Relaxed crystal structures

KZr3O2N2 (R-3m), relaxed in r2SCAN:
{"group": "R-3m", "cell": {"a": 3.253, "c": 34.42}, "sites": [["K", "3a", 0, 0, 0], ["Zr", "3b", 0, 0, 0.5], ["Zr", "6c", 0, 0, 0.2417], ["N", "6c", 0, 0, 0.1269], ["O", "6c", 0, 0, 0.3893]]}

KHfZr2O2N2 (R3m), relaxed in r2SCAN:
{"group": "R3m", "cell": {"a": 3.24, "c": 34.395}, "sites": [["K", "3a", 0, 0, 0], ["O", "3a", 0, 0, 0.3904], ["Hf", "3a", 0, 0, 0.7588], ["N", "3a", 0, 0, 0.1255], ["Zr", "3a", 0, 0, 0.5004], ["N", "3a", 0, 0, 0.8734], ["Zr", "3a", 0, 0, 0.242], ["O", "3a", 0, 0, 0.6114]]}

KScZr2O2N2 (R3m), relaxed in r2SCAN:
{"group": "R3m", "cell": {"a": 3.236, "c": 34.211}, "sites": [["K", "3a", 0, 0, 0], ["O", "3a", 0, 0, 0.3901], ["Sc", "3a", 0, 0, 0.7551], ["N", "3a", 0, 0, 0.1258], ["Zr", "3a", 0, 0, 0.4993], ["N", "3a", 0, 0, 0.8712], ["Zr", "3a", 0, 0, 0.2403], ["O", "3a", 0, 0, 0.6098]]}

K2Sc3Zr6O6N6 (Cm), relaxed in r2SCAN:
{"group": "Cm", "cell": {"a": 5.574, "b": 9.655, "c": 11.688, "beta": 99.1}, "sites": [["K", "4b", 0, 0.333, 0], ["O", "2a", 0.3991, 0, 0.1773], ["O", "4b", 0.3908, 0.3307, 0.1772], ["Sc", "2a", 0.7574, 0, 0.2605], ["Sc", "4b", 0.754, 0.3346, 0.2626], ["N", "2a", 0.1271, 0, 0.3797], ["N", "4b", 0.1279, 0.3334, 0.3808], ["Zr", "2a", 0.5035, 0, 0.4954], ["Zr", "4b", 0.497, 0.3353, 0.4954], ["N", "2a", 0.8712, 0, 0.6111], ["N", "4b", 0.871, 0.3334, 0.612], ["Zr", "2a", 0.2357, 0, 0.722], ["Zr", "4b", 0.2434, 0.336, 0.7217], ["O", "2a", 0.6018, 0, 0.8216], ["O", "4b", 0.61, 0.3309, 0.8215]]}

CsZr4O3N3 (P21/m), relaxed in r2SCAN:
{"group": "P2_1/m", "cell": {"a": 5.617, "b": 6.497, "c": 10.128, "beta": 102.94}, "sites": [["Cs", "2e", 0.2948, 0.25, 0.0018], ["N", "2e", 0.072, 0.25, 0.2564], ["O", "2e", 0.0718, 0.75, 0.2579], ["O", "4f", 0.5661, -0.0039, 0.2565], ["Zr", "2e", 0.7835, 0.25, 0.3606], ["Zr", "2e", 0.7841, 0.75, 0.3727], ["Zr", "4f", 0.271, 0.0043, 0.359], ["N", "2e", 0.5022, 0.25, 0.498], ["N", "2c", 0, 0, 0.5]]}

K3Sc4Zr8O8N8 (R3m), relaxed in r2SCAN:
{"group": "R3m", "cell": {"a": 6.442, "c": 34.51}, "sites": [["K", "9b", 0.5003, 0.4997, 0], ["O", "3a", 0, 0, 0.3906], ["O", "9b", 0.4975, 0.5025, 0.392], ["Sc", "3a", 0, 0, 0.7552], ["Sc", "9b", 0.4986, 0.5014, 0.7537], ["N", "3a", 0, 0, 0.126], ["N", "9b", 0.4992, 0.5008, 0.1265], ["Zr", "3a", 0, 0, 0.4984], ["Zr", "9b", 0.5001, 0.4999, 0.4987], ["N", "3a", 0, 0, 0.8707], ["N", "9b", 0.501, 0.499, 0.8706], ["Zr", "3a", 0, 0, 0.2398], ["Zr", "9b", 0.5009, 0.4991, 0.2407], ["O", "3a", 0, 0, 0.6087], ["O", "9b", 0.5023, 0.4977, 0.6075]]}

K6Sc7Zr14O14N14 (R3), relaxed in r2SCAN:
{"group": "R3", "cell": {"a": 8.534, "c": 34.409}, "sites": [["K", "9b", 0.1392, 0.413, 0], ["K", "9b", 0.8611, 0.5873, -0.0001], ["O", "3a", 0, 0, 0.3903], ["O", "9b", 0.1428, 0.4285, 0.3904], ["O", "9b", 0.8598, 0.5746, 0.392], ["Sc", "3a", 0, 0, 0.7545], ["Sc", "9b", 0.1446, 0.4305, 0.7542], ["Sc", "9b", 0.8563, 0.5712, 0.7549], ["N", "3a", 0, 0, 0.126], ["N", "9b", 0.1429, 0.4286, 0.1262], ["N", "9b", 0.8565, 0.5705, 0.1262], ["Zr", "3a", 0, 0, 0.4991], ["Zr", "9b", 0.1422, 0.4281, 0.4988], ["Zr", "9b", 0.8567, 0.5715, 0.4989], ["N", "3a", 0, 0, 0.8709], ["N", "9b", 0.1427, 0.4281, 0.871], ["N", "9b", 0.8581, 0.5734, 0.8709], ["Zr", "3a", 0, 0, 0.2403], ["Zr", "9b", 0.1447, 0.4294, 0.2401], ["Zr", "9b", 0.8562, 0.5705, 0.2406], ["O", "3a", 0, 0, 0.6097], ["O", "9b", 0.1411, 0.4265, 0.6077], ["O", "9b", 0.8569, 0.5717, 0.6093]]}

K2Zr6O4N5 (C2/m), relaxed in r2SCAN:
{"group": "C2/m", "cell": {"a": 5.626, "b": 9.759, "c": 9.032, "beta": 90.5}, "sites": [["K", "4g", 0, 0.3292, 0], ["N", "4i", 0.3324, 0, 0.232], ["O", "8j", 0.3275, 0.3308, 0.2322], ["Zr", "4i", 0.6585, 0, 0.3486], ["Zr", "8j", 0.6683, 0.3386, 0.3521], ["N", "2c", 0, 0, 0.5], ["N", "4h", 0, 0.3348, 0.5]]}

K8Sc9Zr18O18N18 (Cm), relaxed in r2SCAN:
{"group": "Cm", "cell": {"a": 16.778, "b": 9.68, "c": 11.606, "beta": 99.24}, "sites": [["K", "2a", 0.3333, 0, 0], ["K", "2a", 0.6666, 0, -0.0005], ["K", "4b", -0.0004, 0.3198, -0.0009], ["K", "4b", 0.1598, 0.1602, -0.001], ["K", "4b", 0.8394, 0.1605, -0.0011], ["O", "2a", 0.132, 0, 0.1751], ["O", "2a", 0.4633, 0, 0.17], ["O", "2a", 0.7968, 0, 0.1704], ["O", "4b", 0.1298, 0.3332, 0.1704], ["O", "4b", 0.4629, 0.3312, 0.1751], ["O", "4b", 0.7964, 0.3334, 0.17], ["Sc", "2a", 0.2513, 0, 0.2631], ["Sc", "2a", 0.5842, 0, 0.2619], ["Sc", "2a", 0.9187, 0, 0.2609], ["Sc", "4b", 0.2515, 0.333, 0.2639], ["Sc", "4b", 0.5841, 0.3348, 0.2628], ["Sc", "4b", 0.9181, 0.3333, 0.265], ["N", "2a", 0.0417, 0, 0.3773], ["N", "2a", 0.375, 0, 0.3782], ["N", "2a", 0.7083, 0, 0.3767], ["N", "4b", 0.042, 0.3339, 0.3774], ["N", "4b", 0.3749, 0.3334, 0.3777], ["N", "4b", 0.7087, 0.3331, 0.3778], ["Zr", "2a", 0.1677, 0, 0.4964], ["Zr", "2a", 0.5009, 0, 0.4965], ["Zr", "2a", 0.834, 0, 0.4958], ["Zr", "4b", 0.1653, 0.3354, 0.4957], ["Zr", "4b", 0.4987, 0.3352, 0.4963], ["Zr", "4b", 0.832, 0.3355, 0.4967], ["N", "2a", 0.2901, 0, 0.6126], ["N", "2a", 0.6234, 0, 0.6109], ["N", "2a", 0.9567, 0, 0.6119], ["N", "4b", 0.2903, 0.3333, 0.6124], ["N", "4b", 0.6234, 0.3336, 0.6123], ["N", "4b", 0.9566, 0.333, 0.6125], ["Zr", "2a", 0.0783, 0, 0.7209], ["Zr", "2a", 0.4124, 0, 0.7207], ["Zr", "2a", 0.7449, 0, 0.7198], ["Zr", "4b", 0.0806, 0.3356, 0.7197], ["Zr", "4b", 0.4142, 0.3359, 0.721], ["Zr", "4b", 0.747, 0.3347, 0.7205], ["O", "2a", 0.2025, 0, 0.8272], ["O", "2a", 0.536, 0, 0.828], ["O", "2a", 0.8677, 0, 0.8229], ["O", "4b", 0.2031, 0.333, 0.8279], ["O", "4b", 0.5364, 0.3315, 0.8228], ["O", "4b", 0.8696, 0.3329, 0.8273]]}

K2Sc3Zr6O4N8 (Cm), relaxed in r2SCAN:
{"group": "Cm", "cell": {"a": 5.598, "b": 9.694, "c": 11.775, "beta": 98.91}, "sites": [["K", "4b", 0, 0.3347, 0], ["O", "2a", 0.3977, 0, 0.1793], ["O", "4b", 0.3893, 0.3307, 0.1789], ["Sc", "2a", 0.7549, 0, 0.2617], ["Sc", "4b", 0.7509, 0.3347, 0.2616], ["N", "2a", 0.1242, 0, 0.3799], ["N", "4b", 0.1247, 0.3333, 0.3812], ["Zr", "2a", 0.4946, 0, 0.4935], ["Zr", "4b", 0.4936, 0.3332, 0.4913], ["N", "2a", 0.8655, 0, 0.6081], ["N", "4b", 0.8646, 0.3331, 0.6075], ["Zr", "2a", 0.228, 0, 0.7281], ["Zr", "4b", 0.2433, 0.3301, 0.7278], ["O", "2a", 0.5945, 0, 0.8138], ["N", "4b", 0.6012, 0.3316, 0.8148]]}

K5Sc6Zr12O12N12 (C2/m), relaxed in r2SCAN:
{"group": "C2/m", "cell": {"a": 5.588, "b": 9.68, "c": 23.015, "beta": 94.66}, "sites": [["K", "2a", 0, 0, 0], ["K", "4g", 0, 0.3325, 0], ["K", "4h", 0, 0.1667, 0.5], ["O", "4i", 0.6945, 0, 0.0855], ["O", "8j", 0.6957, 0.3337, 0.0856], ["Sc", "4i", 0.3771, 0, 0.1312], ["Sc", "8j", 0.3779, 0.3334, 0.1331], ["N", "4i", 0.0638, 0, 0.1887], ["N", "8j", 0.0629, 0.3336, 0.1888], ["Zr", "4i", 0.7421, 0, 0.2481], ["Zr", "8j", 0.7533, 0.3374, 0.2481], ["N", "4i", 0.4349, 0, 0.3064], ["N", "8j", 0.4363, 0.3334, 0.3066], ["Zr", "4i", 0.1286, 0, 0.3613], ["Zr", "8j", 0.1166, 0.3372, 0.3611], ["O", "4i", 0.81, 0, 0.4114], ["O", "8j", 0.8011, 0.3305, 0.4115]]}

Na2Zr9O6N6 (C2/m), relaxed in r2SCAN:
{"group": "C2/m", "cell": {"a": 5.6, "b": 9.699, "c": 10.991, "beta": 99.77}, "sites": [["Na", "4g", 0, 0.3333, 0], ["O", "4i", 0.3934, 0, 0.1523], ["O", "8j", 0.3794, 0.3287, 0.1523], ["Zr", "4i", 0.756, 0, 0.2586], ["Zr", "8j", 0.7516, 0.3349, 0.259], ["N", "4i", 0.1242, 0, 0.3725], ["N", "8j", 0.1238, 0.3334, 0.3712], ["Zr", "2d", 0, 0.5, 0.5], ["Zr", "4h", 0, 0.1663, 0.5]]}

K8Sc9Zr18O18N18 (P3m1), relaxed in r2SCAN:
{"group": "P3m1", "cell": {"a": 9.65, "c": 11.52}, "sites": [["K", "1b", "1/3", "2/3", 0.0003], ["K", "1c", "2/3", "1/3", 0], ["K", "6e", 0.3204, -0.0006, 0.0002], ["O", "3d", 0.1126, 0.8874, 0.1728], ["O", "3d", 0.4446, 0.5554, 0.1676], ["O", "3d", 0.7778, 0.2222, 0.168], ["Sc", "3d", 0.2222, 0.7778, 0.263], ["Sc", "3d", 0.5553, 0.4447, 0.2619], ["Sc", "3d", 0.8899, 0.1101, 0.2609], ["N", "1a", 0, 0, 0.3743], ["N", "1b", "1/3", "2/3", 0.3749], ["N", "1c", "2/3", "1/3", 0.3741], ["N", "6e", 0.3339, 0.0002, 0.3747], ["Zr", "3d", 0.1111, 0.8889, 0.4948], ["Zr", "3d", 0.4446, 0.5554, 0.4948], ["Zr", "3d", 0.7778, 0.2222, 0.4946], ["N", "1a", 0, 0, 0.6187], ["N", "1b", "1/3", "2/3", 0.6181], ["N", "1c", "2/3", "1/3", 0.6189], ["N", "6e", 0.3332, 0.0002, 0.6187], ["Zr", "3d", 0.2223, 0.7777, 0.7191], ["Zr", "3d", 0.5554, 0.4446, 0.7197], ["Zr", "3d", 0.8894, 0.1106, 0.7205], ["O", "3d", 0.1122, 0.8878, 0.8224], ["O", "3d", 0.4446, 0.5554, 0.8264], ["O", "3d", 0.7778, 0.2222, 0.826]]}

KScZr2O2N2 (P63mc), relaxed in r2SCAN:
{"group": "P6_3mc", "cell": {"a": 3.224, "c": 22.958}, "sites": [["K", "2a", 0, 0, 0], ["O", "2b", "1/3", "2/3", 0.0833], ["Sc", "2b", "1/3", "2/3", 0.6313], ["N", "2a", 0, 0, 0.1865], ["Zr", "2b", "1/3", "2/3", 0.2476], ["N", "2a", 0, 0, 0.3097], ["Zr", "2b", "1/3", "2/3", 0.8598], ["O", "2b", "1/3", "2/3", 0.4135]]}
